Relaxed surfaces of PbAl2O4 (Ama2)

Miller indices refer to the conventional cell with roughly a = 8.5 Å, b = 9.2 Å, c = 5.1 Å. A slab's termination, or an adsorbate's site, needn't be the most stable one. Unless it was free, the lattice is the bulk crystal's, which may come from another functional.

A (100) slab (8 Al, 16 O and 4 Pb atoms), relaxed in r2SCAN with the first 14 atoms held:
28
Lattice="5.0843 0 0 2.5422 4.626 0 0 0 29.7082" pbc="T T F"
O 3.495 2.857 11.444
Al 5.244 3.037 11.455
O 3.261 0 11.914
Al 2.702 1.589 12.373
O 6.037 1.769 12.385
Pb 5.085 0.277 14.031
O 3.305 1.716 14.031
Al 2.702 1.589 15.689
O 6.037 1.769 15.677
O 3.261 0 16.148
O 3.495 2.857 16.618
Al 5.244 3.037 16.607
O 5.847 2.91 18.265
Pb 2.543 4.349 18.265
O 6.023 1.961 7.183
Al 2.521 1.665 7.651
O 3.18 0.151 7.958
O 3.478 2.98 8.181
Al 5.218 3.125 8.163
O 5.878 2.875 9.808
Pb 2.484 4.457 9.833
O 3.493 2.83 19.889
Al 5.244 3.007 19.925
O 5.864 4.577 20.445
O 0.958 1.702 20.81
Al 2.72 1.578 20.896
Pb 4.944 0.308 22.367
O 3.36 1.715 22.502

A (100) slab (16 Al, 32 O and 8 Pb atoms), relaxed in r2SCAN:
56
Lattice="5.0843 0 0 0 9.2521 0 0 0 31.3546" pbc="T T F"
O 3.322 7.597 7.199
Pb 4.9 8.947 7.407
O 3.598 2.704 8.761
Al 2.677 7.607 8.801
O 0.916 7.512 8.897
Al 0.082 3.076 9.241
O 3.331 9.176 9.377
O 0.67 4.631 9.501
Al 2.769 1.543 9.741
O 1.029 1.728 9.72
Al 0.113 6.254 9.826
O 3.455 6.415 9.858
O 3.359 1.758 11.408
Pb 2.524 4.942 11.389
Pb 5.051 0.181 11.521
O 0.756 6.411 11.475
Al 2.716 1.611 13.051
O 0.97 1.783 13.08
Al 0.164 6.229 13.128
O 3.501 6.392 13.122
O 3.273 9.249 13.456
O 0.722 4.638 13.576
O 3.51 2.843 14.03
Al 0.173 3.043 14.018
O 0.96 7.509 14.049
Al 2.711 7.683 14.01
Pb 2.571 4.358 15.612
O 0.768 2.96 15.683
O 3.31 7.586 15.671
Pb 0.028 8.984 15.742
O 3.502 2.883 17.306
Al 0.168 3.057 17.345
O 0.967 7.469 17.325
Al 2.715 7.669 17.336
O 3.264 0.012 17.779
O 0.731 4.623 17.899
Al 2.706 1.603 18.226
O 0.958 1.766 18.232
Al 0.173 6.237 18.303
O 3.512 6.409 18.274
Pb 2.508 4.807 19.834
O 3.298 1.785 19.88
O 0.817 6.384 19.947
Pb 5.066 0.316 19.966
Al 2.655 1.628 21.529
O 0.913 1.789 21.496
Al 0.227 6.169 21.614
O 3.571 6.354 21.634
O 3.212 0.005 21.854
O 0.789 4.55 21.977
Al 2.624 7.702 22.114
O 3.458 2.886 22.458
Al 0.135 2.981 22.554
O 1.056 7.33 22.594
Pb 2.358 4.321 23.948
O 0.78 2.971 24.156

A (010) slab (12 Al, 24 O and 6 Pb atoms), relaxed in r2SCAN with the first 14 atoms held:
42
Lattice="5.0843 0 0 0 8.4673 0 0 0 26.9857" pbc="T T F"
Pb 2.543 2.117 11.836
O 0.719 0 12.113
O 0.719 4.234 12.113
Pb 2.543 6.35 12.389
Al 0.16 4.692 13.702
Al 0.16 8.008 13.702
O 0.763 6.35 13.829
O 3.495 4.704 13.881
O 3.495 7.997 13.881
O 0.953 0.47 14.97
O 3.305 2.117 15.022
O 0.953 3.763 14.97
Al 2.702 0.459 15.15
Al 2.702 3.775 15.15
Pb 4.564 2.117 7.26
O 3.339 0.397 7.635
O 3.339 3.837 7.635
Pb 0.07 6.35 7.796
O 3.234 6.35 8.932
Al 2.709 4.627 9.038
Al 2.709 8.074 9.038
O 0.952 4.737 9.265
O 0.952 7.963 9.265
O 0.691 2.117 10.336
Al 0.143 0.437 10.527
O 3.471 0.36 10.452
Al 0.143 3.797 10.527
O 3.471 3.874 10.452
Pb 5.048 2.117 16.437
O 3.292 0.073 16.748
O 3.292 4.161 16.748
Pb 0.081 6.35 17.059
O 3.313 6.35 18.301
Al 2.781 4.683 18.355
Al 2.781 8.018 18.355
O 1.031 4.667 18.555
O 1.031 8.034 18.555
O 3.59 0.359 19.628
Al 0.148 0.642 19.572
Al 0.148 3.592 19.572
O 3.59 3.875 19.628
O 0.823 2.117 20.018

A (011) slab (12 Al, 24 O and 6 Pb atoms), relaxed in r2SCAN with the first 14 atoms held:
42
Lattice="5.2785 0 0 0 8.4673 0 0 0 26.319" pbc="T T F"
Al 2.585 4.692 11.666
Al 2.585 8.008 11.666
O 1.091 0.47 11.75
O 1.091 3.763 11.75
O 2.182 6.35 12.133
O 3.708 0 12.921
O 3.708 4.234 12.921
Al 0.091 0.459 13.197
Al 0.091 3.775 13.197
O 5.191 2.117 13.787
Pb 2.587 6.35 14.387
O 0.821 4.704 14.503
O 0.821 7.997 14.503
Pb 3.072 2.117 14.653
O 5.082 6.35 6.727
O 3.575 0.334 7.351
O 3.575 3.9 7.351
Al 4.988 4.796 7.37
Al 4.988 7.905 7.37
O 0.896 4.429 8.551
O 0.896 8.272 8.551
Al 2.544 0.439 8.72
Al 2.544 3.795 8.72
O 2.258 2.117 9.254
O 3.306 4.708 10.059
O 3.306 7.993 10.059
Pb 0.221 2.117 10.269
Pb 5.128 6.35 10.296
O 3.79 0.236 15.983
O 3.79 3.998 15.983
Al 0.139 4.686 16.15
Al 0.139 8.015 16.15
O 0.174 6.35 16.702
O 1.153 0.503 17.243
O 1.153 3.731 17.243
Al 2.907 0.446 17.53
Al 2.907 3.787 17.53
O 3.322 2.117 17.933
Pb 0.155 2.117 18.731
O 3.695 4.712 18.725
O 3.695 7.989 18.725
Pb 5.023 6.35 19.106

A (110) slab (32 Al, 64 O and 16 Pb atoms), relaxed in r2SCAN with the first 44 atoms held:
112
Lattice="10.1686 0 0 0 12.5418 0 0 0 26.9127" pbc="T T F"
O 0.953 11.306 11.18
O 6.037 11.306 11.18
Al 0.16 4.275 11.745
Al 5.244 4.275 11.745
Pb 0.001 8.05 11.708
Pb 5.085 8.05 11.708
O 3.495 4.4 11.874
O 8.58 4.4 11.874
O 0.953 5.838 11.915
O 6.037 5.838 11.915
Al 2.702 5.963 12.045
Al 7.786 5.963 12.045
Pb 2.543 2.188 12.082
Pb 7.627 2.188 12.082
O 3.495 11.474 12.609
O 8.58 11.474 12.609
Al 0.16 11.614 12.722
Al 5.244 11.614 12.722
O 0.763 3.25 13.054
O 5.847 3.25 13.054
O 0.719 0.554 13.456
O 5.803 0.554 13.456
O 3.261 6.825 13.456
O 8.345 6.825 13.456
O 0.763 10.401 13.859
O 5.847 10.401 13.859
Al 0.16 2.036 14.191
Al 5.244 2.036 14.191
O 3.495 2.177 14.303
O 8.58 2.177 14.303
Pb 2.543 11.463 14.831
Pb 7.627 11.463 14.831
Al 2.702 7.688 14.868
Al 7.786 7.688 14.868
O 0.953 7.812 14.997
O 6.037 7.812 14.997
O 3.495 9.251 15.038
O 8.58 9.251 15.038
Pb 0.001 5.6 15.205
Pb 5.085 5.6 15.205
Al 0.16 9.375 15.168
Al 5.244 9.375 15.168
O 0.953 2.345 15.733
O 6.037 2.345 15.733
Pb 3.924 3.998 6.901
O 8.383 0.065 7.292
O 5.834 3.06 7.461
O 4.842 5.417 8.201
O 8.548 7.43 8.155
O 3.376 7.965 8.151
Pb 9.986 11.668 8.27
O 0.824 1.523 8.447
Pb 7.164 4.577 8.5
O 9.992 4.802 8.593
Al 7.787 0.879 8.693
O 3.551 2.4 8.721
Al 4.532 6.938 8.87
O 6.039 0.806 9.049
Al 5.282 2.365 8.989
O 8.404 2.517 8.969
Al 10.093 3.046 9.007
Al 9.76 6.482 8.952
Al 2.369 1.238 9.109
Pb 5.14 11.283 9.074
Al 7.681 8.038 9.52
O 0.824 7.602 9.589
O 5.945 7.742 9.553
Al 2.467 8.194 9.579
O 3.114 12.343 9.772
O 8.454 12.284 9.912
O 5.804 3.411 10.306
O 8.084 9.482 10.404
O 0.771 3.187 10.522
O 3.067 9.565 10.483
O 8.533 6.794 10.625
O 3.421 6.884 10.579
Al 7.836 11.094 11.042
Al 2.631 11.14 11.077
Al 7.715 2.51 15.836
Al 2.752 2.557 15.871
O 8.505 6.767 16.333
O 3.448 6.857 16.287
O 8.152 4.086 16.43
O 5.855 10.464 16.391
O 3 4.169 16.508
O 0.72 10.239 16.607
O 3.37 1.367 17.001
O 8.199 1.307 17.141
Al 7.552 5.457 17.334
O 5.908 6.048 17.324
Al 2.596 5.612 17.393
O 0.861 5.909 17.36
Pb 0.056 2.367 17.838
Al 7.453 12.413 17.803
O 0.955 0.302 17.864
Al 5.009 10.604 17.905
O 3.32 11.133 17.943
Al 0.198 11.285 17.924
Al 9.616 6.712 18.043
Al 4.675 7.168 17.961
Al 2.703 0.229 18.22
O 8.635 11.25 18.192
O 4.908 8.848 18.319
Pb 2.08 9.073 18.413
O 5.909 12.127 18.465
Pb 4.903 1.982 18.642
O 9.927 8.233 18.712
O 8.46 5.686 18.761
O 3.464 6.221 18.758
O 0.75 10.59 19.452
O 3.3 1.043 19.62
Pb 9.008 9.653 20.012
